Relaxed structures: C2/m TaTe2(20-1) on Im-3m Fe(110)

2 cells of TaTe2(20-1) on 12 of Fe(110), with [010] along [1-1-1]; the film is strained by +1.3% and −3.9% in the plane and +1.0% along its normal. The learned potential PET-MAD placed the film on the substrate, for up to three pairs of terminations. DFT then relaxed up to 6 Å on each side of the interface, with the rest of the substrate held and the rest of the film rigid, and the same atoms of each slab alone.

The interface (72 Fe, 12 Ta and 24 Te atoms), relaxed in r2SCAN+rVV10:
108
Lattice="-7.4174 0 0 -1.6483 -9.3243 0 0 0 38.4" pbc="T T F"
Fe -8.242 -8.159 7.572
Fe -5.769 -8.159 7.572
Fe -3.297 -8.159 7.572
Fe -6.593 -5.828 7.572
Fe -4.121 -5.828 7.572
Fe -1.648 -5.828 7.572
Fe -7.417 -3.497 7.572
Fe -4.945 -3.497 7.572
Fe -2.473 -3.497 7.572
Fe -5.769 -1.165 7.572
Fe -3.297 -1.165 7.572
Fe -0.824 -1.165 7.572
Fe -7.417 -6.993 9.59
Fe -4.945 -6.993 9.59
Fe -2.473 -6.993 9.59
Fe -5.769 -4.662 9.59
Fe -3.297 -4.662 9.59
Fe -0.824 -4.662 9.59
Fe -6.593 -2.331 9.59
Fe -4.121 -2.331 9.59
Fe -1.648 -2.331 9.59
Fe -4.945 0 9.59
Fe -2.473 0 9.59
Fe 0 0 9.59
Fe -8.242 -8.159 11.609
Fe -5.769 -8.159 11.609
Fe -3.297 -8.159 11.609
Fe -6.593 -5.828 11.609
Fe -4.121 -5.828 11.609
Fe -1.648 -5.828 11.609
Fe -7.417 -3.497 11.609
Fe -4.945 -3.497 11.609
Fe -2.473 -3.497 11.609
Fe -5.769 -1.165 11.609
Fe -3.297 -1.165 11.609
Fe -0.824 -1.165 11.609
Fe -6.593 -9.316 13.623
Fe -4.12 -9.322 13.616
Fe -1.648 -9.321 13.627
Fe -7.425 -6.998 13.626
Fe -4.952 -6.994 13.627
Fe -2.479 -6.992 13.621
Fe -5.777 -4.671 13.616
Fe -3.306 -4.662 13.627
Fe -0.835 -4.668 13.61
Fe -6.598 -2.329 13.609
Fe -4.122 -2.33 13.612
Fe -1.653 -2.331 13.62
Fe -3.312 -8.167 15.618
Fe -6.612 -5.847 15.642
Fe -1.658 -5.829 15.621
Fe -7.435 -3.505 15.596
Fe -4.963 -3.504 15.608
Fe -2.491 -3.494 15.646
Fe -5.767 -1.151 15.611
Fe -3.299 -1.152 15.616
Fe -0.83 -1.16 15.646
Fe -8.255 -8.167 15.668
Fe -5.777 -8.16 15.656
Fe -4.129 -5.826 15.658
Fe -6.572 -2.347 17.512
Fe -4.131 -2.321 17.539
Fe -2.534 -7.035 17.567
Fe -5.801 -4.696 17.602
Fe -0.833 -4.653 17.613
Fe -4.13 -9.296 17.666
Fe -7.46 -7.019 17.714
Fe -4.995 -7.018 17.678
Fe -3.327 -4.653 17.747
Fe -1.663 -2.316 17.66
Fe -4.962 -0.015 17.695
Fe -0.006 -0.022 17.771
Te -1.837 -5.829 19.791
Te -7.522 -2.795 19.881
Te -5.526 -5.708 20.07
Te -3.76 -2.758 20.056
Te -7.345 -8.951 20.335
Te -3.643 -9.005 20.331
Ta -1.824 -7.474 21.94
Ta -3.403 -4.88 21.937
Ta -7.68 -4.794 21.916
Ta -1.823 -2.169 21.907
Ta -5.788 -2.119 21.889
Ta -5.446 -7.51 21.995
Te -3.808 -0.703 23.331
Te -7.507 -0.611 23.425
Te -5.564 -3.962 23.73
Te -7.366 -6.867 23.854
Te -3.625 -6.883 23.923
Te -1.863 -3.837 23.999
Te -7.308 -9.213 26.755
Te -3.599 -9.213 26.755
Te -7.437 -2.855 26.82
Te -3.728 -2.855 26.82
Te -5.514 -6.072 27.285
Te -1.805 -6.072 27.285
Ta -5.455 -8.596 28.68
Ta -1.746 -8.596 28.68
Ta -7.382 -4.611 28.833
Ta -3.673 -4.611 28.833
Ta -5.59 -1.945 28.75
Ta -1.881 -1.945 28.75
Te -7.32 -7.14 30.265
Te -3.611 -7.14 30.265
Te -7.445 -1.016 30.693
Te -3.736 -1.016 30.693
Te -5.528 -4.007 30.761
Te -1.819 -4.007 30.761

The strained slab of C2/m TaTe2(20-1) alone (12 Ta and 24 Te atoms), relaxed in r2SCAN+rVV10:
36
Lattice="-7.4174 0 0 -1.6483 -9.3243 0 0 0 24" pbc="T T F"
Te -1.928 -5.791 6.517
Te -7.597 -2.717 6.603
Te -3.821 -2.739 6.637
Te -5.64 -5.648 6.81
Te -7.401 -8.887 7.083
Te -3.71 -8.909 7.072
Ta -5.725 -2.053 8.526
Ta -3.454 -4.774 8.62
Ta -7.827 -4.74 8.608
Ta -1.977 -2.046 8.602
Ta -5.561 -7.5 8.674
Ta -1.871 -7.47 8.655
Te -3.89 -0.644 10.116
Te -0.143 -0.61 10.121
Te -5.642 -3.878 10.397
Te -7.449 -6.765 10.572
Te -3.704 -6.795 10.593
Te -1.94 -3.744 10.689
Te -7.362 -9.142 13.444
Te -3.653 -9.142 13.444
Te -7.491 -2.784 13.508
Te -3.782 -2.784 13.508
Te -5.568 -6.002 13.974
Te -1.859 -6.002 13.974
Ta -5.509 -8.526 15.369
Ta -1.8 -8.526 15.369
Ta -5.644 -1.875 15.439
Ta -1.935 -1.875 15.439
Ta -7.436 -4.541 15.521
Ta -3.727 -4.541 15.521
Te -7.374 -7.069 16.953
Te -3.665 -7.069 16.953
Te -5.582 -3.937 17.449
Te -1.873 -3.937 17.449
Te -7.499 -0.945 17.382
Te -3.79 -0.945 17.382
